Relaxed structures: Pa-3 MgTe2(110) on R3m BaTiO3(11-20)

1 cell of MgTe2(110) on 3 of BaTiO3(11-20), with [001] along [0001]; the film is strained by −1.4% and −1.7% in the plane and +1.2% along its normal. The learned potential PET-MAD placed the film on the substrate, for up to three pairs of terminations. DFT then relaxed up to 6 Å on each side of the interface, with the rest of the substrate held and the rest of the film rigid, and the same atoms of each slab alone.

The interface (21 Ba, 18 Mg, 63 O, 36 Te and 21 Ti atoms), relaxed in r2SCAN+rVV10:
159
Lattice="4.0169 5.6645 0 -7.9878 5.6645 0 0 0 56" pbc="T T F"
O -2.026 4.232 6.693
O 1.975 4.232 6.693
O -2.011 9.896 6.693
Ba -4.006 5.642 7.725
Ba -0.004 5.642 7.725
Ba 3.998 5.642 7.725
O -0.041 2.667 7.868
Ti -1.997 3.031 7.948
Ti 2.004 3.031 7.948
O -4.027 8.331 7.868
O -0.026 8.331 7.868
Ti -1.982 8.695 7.948
O -6.03 6.909 9.209
O -2.029 6.909 9.209
O 1.973 6.909 9.209
O -2.031 4.158 9.359
O 1.97 4.158 9.359
O -2.016 9.822 9.359
Ba 0.005 2.823 10.723
O -4.062 5.613 10.67
O -0.061 5.613 10.67
O 3.941 5.613 10.67
Ti -5.93 5.744 10.666
Ti -1.928 5.744 10.666
Ti 2.073 5.744 10.666
Ba -3.982 8.488 10.723
Ba 0.02 8.488 10.723
O -2.033 4.17 12.123
O 1.969 4.17 12.123
O -6.026 7.002 12.088
O -2.025 7.002 12.088
O 1.977 7.002 12.088
O -2.017 9.834 12.123
O -0.06 2.771 13.519
Ti -1.955 2.886 13.519
Ti 2.047 2.886 13.519
Ba -3.989 5.661 13.519
Ba 0.013 5.661 13.519
Ba 4.014 5.661 13.519
O -4.047 8.436 13.519
O -0.045 8.436 13.519
Ti -1.939 8.551 13.519
O -2.033 4.17 14.914
O 1.969 4.17 14.914
O -6.026 7.002 14.95
O -2.025 7.002 14.95
O 1.977 7.002 14.95
O -2.017 9.834 14.914
Ba 0.005 2.829 16.346
O -4.054 5.604 16.346
O -0.053 5.604 16.346
O 3.949 5.604 16.346
Ti -5.949 5.718 16.346
Ti -1.947 5.719 16.346
Ti 2.054 5.719 16.346
Ba -3.981 8.493 16.346
Ba 0.02 8.493 16.346
O -6.026 7.002 17.741
O -2.025 7.002 17.741
O 1.977 7.002 17.741
O -2.033 4.17 17.776
O 1.969 4.17 17.776
O -2.017 9.834 17.776
O -0.06 2.771 19.172
Ti -1.955 2.886 19.172
Ti 2.047 2.886 19.172
Ba -3.989 5.661 19.172
Ba 0.013 5.661 19.172
Ba 4.014 5.661 19.172
O -4.047 8.436 19.172
O -0.045 8.436 19.172
Ti -1.939 8.551 19.172
O 1.962 4.167 20.544
O -2.03 4.196 20.564
O -6.028 6.992 20.638
O -2.03 6.991 20.6
O 1.974 7.031 20.598
O -2.01 9.805 20.586
Ti -1.914 5.658 21.941
Ba -3.991 2.833 22.004
Ba 0.004 2.804 21.992
O -4.06 5.606 22.03
O -0.06 5.618 21.975
O 3.933 5.595 21.994
Ti 2.06 5.746 21.993
Ba -3.978 8.483 21.987
Ti -5.947 5.697 22.066
O -2.005 4.211 23.351
O 1.933 4.175 23.368
O 1.98 6.943 23.402
O -6.053 6.979 23.449
O -1.994 7.026 23.389
O -2.063 9.912 23.551
Ti 2.019 2.957 24.735
O -0.009 8.483 24.744
O -0.089 2.716 24.76
Ba 3.927 5.611 24.807
Ba -3.985 5.657 24.826
Ti -1.889 8.28 24.76
O -4.104 8.419 24.774
Ti -1.911 3.103 24.87
Ba 0.115 5.704 24.916
O -1.836 4.419 26.037
O 1.977 4.167 26.104
O -2.049 7.163 26.157
Te -6.183 6.697 27.315
Mg -1.966 5.828 27.644
Te 1.214 7.448 27.779
Te -4.331 4.16 27.921
Mg 2.146 3.706 27.981
Te -3.852 11.024 29.102
Te -0.253 4.016 29.346
Te -2.212 7.336 30.373
Mg -1.558 1.743 30.452
Mg -5.496 4.529 30.563
Te -4.931 7.54 30.616
Te 0.883 5.289 31.543
Te -3.064 3.834 31.897
Te -0.052 1.676 33.013
Mg -1.561 6.047 33.016
Mg -5.555 8.88 33.012
Te -3.075 10.417 33.011
Te -0.011 8.228 34.141
Te -4.018 6.811 34.403
Mg -1.574 1.794 35.534
Mg -5.569 4.629 35.53
Te 1.812 4.608 35.53
Te -0.94 4.65 35.533
Te -3.102 8.112 36.66
Te -7.107 6.698 36.921
Te 0.919 7.585 38.049
Te -4.046 4.509 38.051
Mg -1.562 6.048 38.05
Mg -5.555 8.879 38.054
Te -4.005 11.06 39.179
Te -0.024 3.978 39.441
Mg -1.575 1.797 40.569
Mg -5.568 4.627 40.572
Te -2.181 7.44 40.569
Te -4.934 7.482 40.572
Te 0.892 5.28 41.698
Te -3.113 3.866 41.959
Te -0.052 1.676 43.089
Mg -1.561 6.047 43.092
Mg -5.555 8.88 43.089
Te -3.075 10.417 43.088
Te -0.02 8.258 44.235
Te -4.013 6.827 44.408
Te -0.961 4.565 45.531
Te 1.782 4.643 45.458
Mg -1.653 1.779 45.735
Mg -5.479 4.728 45.683
Te -3.142 8.221 46.656
Te -7.236 6.631 47.222
Mg -1.578 6.17 47.711
Mg -5.576 8.921 47.783
Te -3.942 4.58 48.186
Te 0.858 7.57 48.28
Te -4.174 10.762 49.338

The strained slab of Pa-3 MgTe2(110) alone (18 Mg and 36 Te atoms), relaxed in r2SCAN+rVV10:
54
Lattice="4.0169 5.6645 0 -7.9878 5.6645 0 0 0 35.84" pbc="T T F"
Te -6.913 6.92 6.604
Te -3.985 4.521 7.652
Te 0.842 7.516 7.75
Mg -5.548 8.803 8.142
Mg -1.543 5.93 8.226
Te -3.874 11.094 8.736
Te 0.015 3.872 9.301
Mg -5.47 4.633 10.218
Mg -1.658 1.69 10.265
Te -2.153 7.506 10.431
Te -4.898 7.443 10.492
Te 0.896 5.248 11.539
Te -3.097 3.826 11.739
Te -0.041 1.661 12.883
Mg -1.55 6.031 12.886
Mg -5.545 8.864 12.883
Te -3.064 10.401 12.882
Te 0 8.212 14.011
Te -4.007 6.795 14.273
Mg -1.563 1.779 15.404
Mg -5.558 4.613 15.401
Te -0.93 4.634 15.404
Te 1.823 4.592 15.401
Te -3.091 8.096 16.53
Te -7.096 6.682 16.791
Te -4.035 4.493 17.921
Mg -1.551 6.032 17.921
Te 0.93 7.569 17.92
Mg -5.544 8.863 17.924
Te -3.994 11.044 19.049
Te -0.013 3.962 19.311
Mg -1.565 1.781 20.439
Mg -5.557 4.611 20.442
Te -2.171 7.424 20.439
Te -4.924 7.467 20.442
Te 0.903 5.264 21.569
Te -3.102 3.85 21.83
Te -0.041 1.661 22.959
Mg -1.55 6.031 22.962
Mg -5.545 8.864 22.959
Te -3.064 10.401 22.958
Te -0.009 8.242 24.105
Te -4.002 6.812 24.278
Te 1.792 4.627 25.328
Te -0.95 4.549 25.401
Mg -1.643 1.764 25.605
Mg -5.468 4.712 25.553
Te -3.131 8.205 26.526
Te -7.225 6.615 27.093
Mg -1.567 6.155 27.582
Mg -5.565 8.905 27.653
Te -3.931 4.565 28.056
Te 0.869 7.554 28.151
Te -4.163 10.746 29.208
